Relaxed structures: α-FeSi2 on CdSe(10-10)

The contact is strained to fit the semiconductor's face, in one or more orientations, and the learned potential PET-MAD chose the terminations. DFT then relaxed each cell, with the semiconductor's middle held.

A periodic cell with two interfaces (Cd42Fe42Se42Si75), relaxed in r2SCAN:
201
Lattice="4.3461 7.0889 0 -8.6922 7.0889 0 -5.1785 0.8234 41.8969" pbc="T T T"
Se 0 0.879 0.627
Cd -4.346 3.544 0.627
Cd 0 3.544 0.627
Se -4.346 7.968 0.627
Se 0 7.968 0.627
Cd -4.346 10.633 0.627
Se -4.346 4.424 3.136
Se 0 4.424 3.136
Cd -8.692 7.089 3.136
Cd -4.346 7.088 3.136
Cd 0 7.089 3.136
Se -4.346 11.513 3.136
Cd -2.173 3.544 4.391
Se -6.519 7.968 4.391
Se -2.173 7.968 4.391
Se 2.173 7.968 4.391
Cd -6.519 10.633 4.391
Cd -2.173 10.633 4.391
Se -2.222 4.395 6.912
Cd -6.613 7.063 6.888
Cd -2.103 7.053 6.885
Cd 2.195 7.09 6.893
Se -6.555 11.511 6.867
Se -2.185 11.488 6.91
Se -4.357 7.943 7.977
Cd -0.022 3.478 8.076
Cd -4.388 10.608 8.094
Cd -4.378 3.479 8.185
Se 0.044 7.918 8.21
Se -8.733 7.919 8.268
Cd -4.394 6.804 10.331
Se -0.022 4.437 10.543
Se -4.528 11.488 10.572
Se -4.516 4.221 10.745
Cd 0.138 7.071 10.759
Cd -8.83 7.011 10.856
Se -2.281 7.884 11.56
Se -6.464 7.98 11.581
Cd -2.489 10.638 12.045
Cd -6.65 10.72 12
Cd -2.171 4.028 12.069
Se -2.193 1.116 12.205
Fe -1.671 6.648 13.424
Fe -5.417 7.15 13.452
Si -6.816 11.087 14.545
Si -4.729 12.757 14.469
Si -2.2 0.883 14.623
Si -1.926 4.623 14.629
Si -8.808 9.577 14.642
Si -3.11 10.63 14.587
Si -5.444 5.186 14.684
Si 0.131 6.233 14.677
Si -3.498 6.79 14.697
Si -7.156 7.259 14.717
Si -1.367 8.424 14.723
Si -5.124 8.943 14.71
Fe -6.621 13.049 15.881
Fe -8.984 7.604 16.021
Fe -1.936 2.693 16.079
Fe 0.061 4.345 16.118
Fe -1.641 6.516 16.138
Fe 0.416 8.116 16.148
Fe -3.302 8.701 16.129
Fe -6.973 9.233 16.146
Fe -1.326 10.345 16.072
Fe -4.969 10.874 16.055
Fe -3.659 4.907 16.163
Fe -7.327 5.413 16.179
Fe -5.317 7.072 16.167
Si -2.098 0.768 17.426
Si -3.805 2.969 17.387
Si -1.796 4.598 17.439
Si 0.234 6.246 17.424
Si -1.441 8.428 17.44
Si -8.84 9.511 17.425
Si -6.802 11.162 17.424
Si -4.848 12.793 17.405
Si -5.485 5.149 17.476
Si -3.474 6.774 17.474
Si -7.168 7.33 17.467
Si -5.131 8.971 17.469
Si -3.119 10.588 17.452
Si -3.806 2.963 19.757
Si -1.801 4.602 19.782
Si -5.481 5.152 19.806
Si 0.215 6.237 19.78
Si -3.478 6.785 19.81
Si -7.157 7.325 19.808
Si -10.818 7.859 19.784
Si -1.469 8.417 19.789
Si -5.148 8.962 19.807
Si -8.815 9.499 19.779
Si -3.143 10.596 19.796
Si -6.812 11.144 19.781
Si -4.811 12.781 19.779
Fe -1.965 2.689 21.168
Fe -5.648 3.238 21.177
Fe -3.641 4.872 21.185
Fe -7.322 5.415 21.197
Fe -1.632 6.508 21.189
Fe -5.318 7.058 21.208
Fe -8.987 7.595 21.195
Fe 0.375 8.142 21.181
Fe -3.31 8.693 21.198
Fe -6.986 9.236 21.196
Fe -4.98 10.872 21.189
Fe -8.65 11.413 21.171
Fe -6.642 13.045 21.188
Si -3.807 2.964 22.575
Si -1.797 4.592 22.569
Si -5.481 5.133 22.595
Si -9.156 5.682 22.608
Si 0.212 6.227 22.578
Si -3.476 6.778 22.613
Si -7.155 7.325 22.631
Si -10.823 7.869 22.578
Si -1.471 8.425 22.582
Si -5.147 8.974 22.608
Si -8.824 9.508 22.586
Si -3.14 10.597 22.615
Si -6.818 11.142 22.604
Si -3.809 2.997 24.916
Si -1.779 4.57 24.899
Si -5.471 5.106 24.94
Si 0.206 6.218 24.916
Si -10.792 7.862 24.916
Si -1.503 8.421 24.918
Si -8.822 9.519 24.931
Si -9.147 5.669 24.968
Si -3.488 6.787 24.972
Si -7.151 7.317 25.006
Si -5.174 8.986 24.961
Si -3.146 10.608 24.997
Si -6.813 11.14 24.975
Fe 0.371 8.153 26.116
Fe -1.957 2.698 26.242
Fe -3.612 4.844 26.239
Fe -1.618 6.473 26.222
Fe -5.307 7.047 26.196
Fe -7.297 5.371 26.317
Fe -9.021 7.6 26.258
Fe -3.312 8.729 26.262
Fe -7.016 9.272 26.269
Fe -8.661 11.441 26.289
Fe -6.649 13.061 26.345
Fe -5.623 3.222 26.386
Fe -5.008 10.888 26.399
Si -5.388 5.269 27.642
Si -8.511 13.41 27.647
Si -3.804 2.924 27.712
Si -1.848 4.617 27.704
Si -9.076 5.774 27.71
Si -10.915 7.928 27.678
Si -1.497 8.309 27.655
Si -5.178 8.82 27.666
Si -8.815 9.419 27.718
Si -3.158 10.548 27.807
Si -6.863 11.064 27.817
Fe -10.694 9.748 28.956
Se -5.261 5.466 30.008
Se -1.262 4.864 30.08
Se -9.231 5.823 30.074
Cd -0.86 7.76 30.104
Cd -5.098 8.171 30.147
Cd -8.93 8.447 30.346
Cd -7.387 3.881 30.441
Cd -7.2 11.456 30.459
Se -11.683 8.828 31.167
Se -2.879 8.607 31.549
Cd -3.436 4.315 31.573
Se -6.925 9.131 31.763
Se -7.355 12.37 33.445
Se -7.387 5.132 33.521
Cd -11.607 7.864 33.796
Se -3.069 5.21 33.979
Cd -7.303 7.682 34.013
Cd -3.03 7.856 34.076
Cd -9.364 11.523 34.948
Cd -5.23 11.598 34.894
Se -5.101 1.7 35.02
Cd -5.388 4.351 35.026
Se -9.477 8.834 35.017
Se -5.203 8.89 35.102
Se -9.525 5.247 37.506
Se -5.178 5.247 37.506
Cd -9.525 7.912 37.506
Cd -5.178 7.912 37.506
Cd -0.832 7.912 37.506
Se -9.525 12.336 37.506
Cd -7.352 4.367 38.76
Cd -3.005 4.367 38.76
Se -11.698 8.792 38.76
Se -7.352 8.792 38.76
Se -3.005 8.792 38.76
Cd -7.352 11.456 38.76
Se -7.352 5.247 41.27
Se -3.005 5.247 41.27
Cd -11.698 7.912 41.27
Cd -7.352 7.912 41.27
Cd -3.005 7.912 41.27
Se -7.352 12.336 41.27
